Relaxed surfaces of MnSb (P63/mmc)

Miller indices refer to the conventional cell with roughly a = 4.1 Å, c = 5.8 Å. A slab's termination, or an adsorbate's site, needn't be the most stable one. Unless it was free, the lattice is the bulk crystal's, which may come from another functional.

A (10-10) slab (6 Mn and 6 Sb atoms, net moment 22.7 μB), relaxed in r2SCAN:
12
Lattice="4.1467 0 0 0 5.8044 0 0 0 23.8563" pbc="T T F"
Sb 0 4.353 7.175
Mn 2.073 2.963 8.389
Mn 2.073 5.743 8.389
Sb 0 1.451 9.442
Sb 2.073 4.353 10.812
Mn 0 0 11.928
Mn 0 2.902 11.928
Sb 2.073 1.451 13.044
Sb 0 4.353 14.414
Mn 2.073 0.061 15.468
Mn 2.073 2.841 15.468
Sb 0 1.451 16.682

A (10-12) slab (10 Mn and 10 Sb atoms, net moment 39.1 μB), relaxed in r2SCAN:
20
Lattice="4.1467 0 0 0 9.2345 0 0 0 24.0613" pbc="T T F"
Sb 2.073 8.985 7.086
Mn 0 1.529 7.501
Mn 2.073 6.273 7.581
Sb 2.073 3.506 7.703
Sb 0 6.393 9.403
Mn 0 3.582 9.658
Mn 2.073 8.253 9.774
Sb 0 0.814 10.191
Sb 2.073 3.605 11.597
Mn 2.073 0.855 12.031
Mn 0 5.473 12.031
Sb 2.073 7.34 12.464
Sb 0 0.897 13.871
Mn 2.073 2.692 14.288
Mn 0 7.363 14.403
Sb 0 4.552 14.658
Sb 2.073 7.439 16.358
Mn 2.073 4.672 16.48
Mn 0 0.182 16.56
Sb 2.073 1.96 16.976

A (21-30) slab (16 Mn and 16 Sb atoms, net moment 59.5 μB), relaxed in r2SCAN:
32
Lattice="5.8044 0 0 0 10.9711 0 0 0 25.1385" pbc="T T F"
Sb 1.543 8.099 7.525
Sb 4.445 6.355 7.924
Sb 1.543 1.855 8.717
Mn 0.06 4.124 8.741
Mn 3.026 4.124 8.741
Mn 1.544 10.209 9.038
Sb 4.445 10.173 9.256
Mn 0.053 7.812 9.847
Mn 3.034 7.812 9.847
Sb 1.543 5.613 10.443
Sb 4.445 3.106 10.829
Mn 0.111 0.8 11.079
Mn 2.975 0.8 11.079
Sb 1.543 9.395 11.741
Sb 4.445 7.097 12.157
Mn 0.092 4.702 12.569
Mn 2.994 4.702 12.569
Sb 1.543 2.307 12.982
Sb 4.445 0.009 13.398
Mn 0.073 8.604 14.06
Mn 3.013 8.604 14.06
Sb 1.543 6.298 14.31
Sb 4.445 3.791 14.696
Mn 0.131 1.592 15.291
Mn 2.955 1.591 15.292
Sb 1.543 10.201 15.883
Mn 4.447 10.166 16.101
Mn 0.124 5.28 16.397
Mn 2.962 5.28 16.397
Sb 4.445 7.549 16.422
Sb 1.543 3.049 17.215
Sb 4.446 1.305 17.613

A (11-23) slab (16 Mn and 16 Sb atoms, net moment 60.9 μB), relaxed in r2SCAN with the first 12 atoms held:
32
Lattice="7.1822 0 0 3.5911 8.5076 0 0 0 25.2428" pbc="T T F"
Sb 1.197 1.454 10.676
Mn 3.591 7.456 11.03
Sb 2.394 4.95 11.384
Mn 3.591 2.444 11.737
Sb 8.379 8.446 12.091
Mn 7.182 5.94 12.445
Sb 5.985 3.434 12.798
Mn 7.182 0.928 13.152
Sb 4.788 6.93 13.505
Mn 3.591 4.424 13.859
Sb 2.394 1.918 14.213
Mn 7.182 7.92 14.566
Sb 2.332 0.602 7.198
Mn 7.281 6.851 7.64
Sb 8.36 4.37 7.757
Mn 7.305 1.865 8.162
Sb 9.653 7.943 8.506
Mn 3.484 5.33 8.88
Sb 4.813 2.912 9.127
Mn 3.614 0.464 9.597
Sb 5.919 6.408 9.949
Mn 7.183 3.95 10.278
Sb 8.44 5.452 14.969
Mn 7.113 2.897 15.261
Sb 5.776 0.316 15.81
Mn 3.722 6.377 16.037
Mn 1.122 0.476 16.06
Sb 4.729 3.867 16.425
Mn 3.549 1.483 16.857
Mn 7.146 4.829 17.26
Sb 6.196 7.306 17.345
Sb 1.198 2.544 17.799

A (11-20) slab (10 Mn and 10 Sb atoms, net moment 37.8 μB), relaxed in r2SCAN:
20
Lattice="5.8044 0 0 0 7.1822 0 0 0 24.6467" pbc="T T F"
Sb 1.598 3.816 7.147
Mn 1.599 5.97 8.754
Sb 1.598 1.398 8.979
Sb 4.5 5.93 9.024
Mn 0.112 3.598 9.437
Mn 3.085 3.597 9.436
Mn 0.158 0.022 11.132
Mn 3.038 0.022 11.133
Sb 4.5 2.37 11.394
Sb 1.598 4.822 11.44
Sb 4.5 5.951 13.207
Sb 1.598 1.221 13.253
Mn 0.136 3.569 13.514
Mn 3.06 3.57 13.514
Mn 0.183 7.176 15.21
Mn 3.014 7.176 15.21
Sb 1.598 4.844 15.623
Sb 4.5 2.193 15.668
Mn 4.501 4.803 15.893
Sb 4.5 6.958 17.5

A (11-24) slab (18 Mn and 18 Sb atoms, net moment 70.4 μB), relaxed in r2SCAN:
36
Lattice="7.1822 0 0 0 10.1228 0 0 0 23.7908" pbc="T T F"
Sb 6.12 2.336 6.996
Sb 1.062 7.398 6.996
Mn 7.098 4.878 7.208
Mn 0.085 9.94 7.208
Sb 2.448 0.778 8.234
Sb 4.734 5.839 8.234
Mn 3.826 3.173 8.292
Mn 3.356 8.235 8.292
Sb 1.314 4.09 9.447
Sb 5.869 9.151 9.447
Mn 0.002 1.602 9.489
Mn 7.18 6.664 9.489
Mn 3.655 5.013 10.662
Mn 3.527 10.075 10.662
Sb 4.817 2.445 10.775
Sb 2.365 7.506 10.775
Sb 1.177 0.798 11.895
Mn 0 3.328 11.895
Sb 6.005 5.859 11.895
Mn 0 8.39 11.895
Sb 2.365 4.212 13.016
Sb 4.817 9.273 13.016
Mn 3.527 1.643 13.128
Mn 3.655 6.705 13.128
Sb 5.869 2.566 14.344
Mn 7.18 5.054 14.301
Sb 1.314 7.628 14.344
Mn 0.002 10.116 14.301
Mn 3.356 3.483 15.499
Mn 3.826 8.545 15.499
Sb 2.448 0.817 15.557
Sb 4.734 5.878 15.557
Mn 0.085 1.778 16.582
Mn 7.098 6.839 16.582
Sb 1.062 4.32 16.795
Sb 6.12 9.382 16.795

A (10-11) slab (16 Mn and 16 Sb atoms, net moment 61 μB), relaxed in r2SCAN:
32
Lattice="7.1334 0 0 -2.4105 7.9353 0 0 0 26.4956" pbc="T T F"
Mn 4.458 7.845 7.638
Sb 2.039 7.134 8.33
Sb 3.405 3.196 8.393
Mn 2.226 0.73 8.837
Mn 1.097 4.61 8.762
Sb -1.237 5.993 8.848
Sb -0.116 2.245 8.865
Mn 3.477 5.387 10.141
Mn 4.665 1.418 10.154
Sb 2.313 0.709 11.544
Sb 1.137 4.672 11.54
Mn -0.071 2.144 11.707
Mn -1.268 6.115 11.678
Sb 4.674 3.588 11.959
Sb 3.468 7.554 11.954
Mn 1.103 6.835 13.242
Mn 2.317 2.871 13.254
Sb -0.048 2.153 14.542
Sb -1.254 6.119 14.536
Mn 4.687 3.591 14.817
Mn 3.49 7.562 14.789
Sb 3.517 1.062 14.951
Sb 2.283 5.034 14.956
Mn 1.165 0.353 16.341
Mn -0.057 4.319 16.354
Sb 4.656 3.714 17.647
Sb 3.535 7.461 17.63
Mn 3.604 1.041 17.659
Mn 2.323 5.096 17.734
Sb 0.014 6.511 18.103
Sb 1.381 2.572 18.165
Mn 6.095 1.862 18.858

A (20-21) slab (24 Mn and 24 Sb atoms, net moment 91.1 μB), relaxed in r2SCAN:
48
Lattice="8.2933 0 0 2.0733 12.1515 0 0 0 24.5722" pbc="T T F"
Sb 2.066 4.492 7.345
Sb 6.228 4.503 7.348
Mn 2.074 12.059 7.678
Mn 4.149 2.818 8.061
Mn 8.293 2.784 8.141
Sb 6.106 1.05 8.616
Sb 2.188 1.05 8.619
Mn 4.142 5.471 8.922
Mn 8.299 5.455 8.932
Sb 2.078 9.758 8.933
Sb 6.22 9.927 8.983
Mn 4.191 8.302 9.878
Mn 8.252 8.307 9.876
Sb 2.071 6.569 10.417
Sb 6.224 6.562 10.4
Mn 4.142 11.047 10.468
Mn 8.302 11.053 10.46
Sb 4.145 3.426 10.809
Sb 8.297 3.387 10.811
Mn 2.082 1.663 11.384
Mn 6.214 1.663 11.384
Sb 2.077 12.047 12.045
Sb 6.218 12.032 12.033
Mn 2.066 4.484 12.287
Mn 6.227 4.484 12.286
Sb 4.149 9.087 12.539
Sb 8.289 9.072 12.528
Mn 2.079 7.304 13.188
Mn 6.212 7.305 13.188
Sb 4.149 5.541 13.763
Sb 8.29 5.581 13.761
Mn 2.065 10.067 14.112
Mn 6.225 10.072 14.105
Sb 2.069 2.405 14.173
Sb 6.222 2.399 14.155
Mn 4.103 0.665 14.694
Mn 8.334 0.66 14.696
Mn 8.287 3.513 15.64
Sb 4.147 11.192 15.589
Sb 8.289 11.361 15.639
Mn 4.151 3.497 15.65
Sb 2.188 7.918 15.957
Sb 6.105 7.917 15.953
Mn 8.294 6.184 16.431
Mn 4.145 6.15 16.511
Mn 8.293 9.06 16.894
Sb 2.065 4.465 17.224
Sb 6.227 4.476 17.227
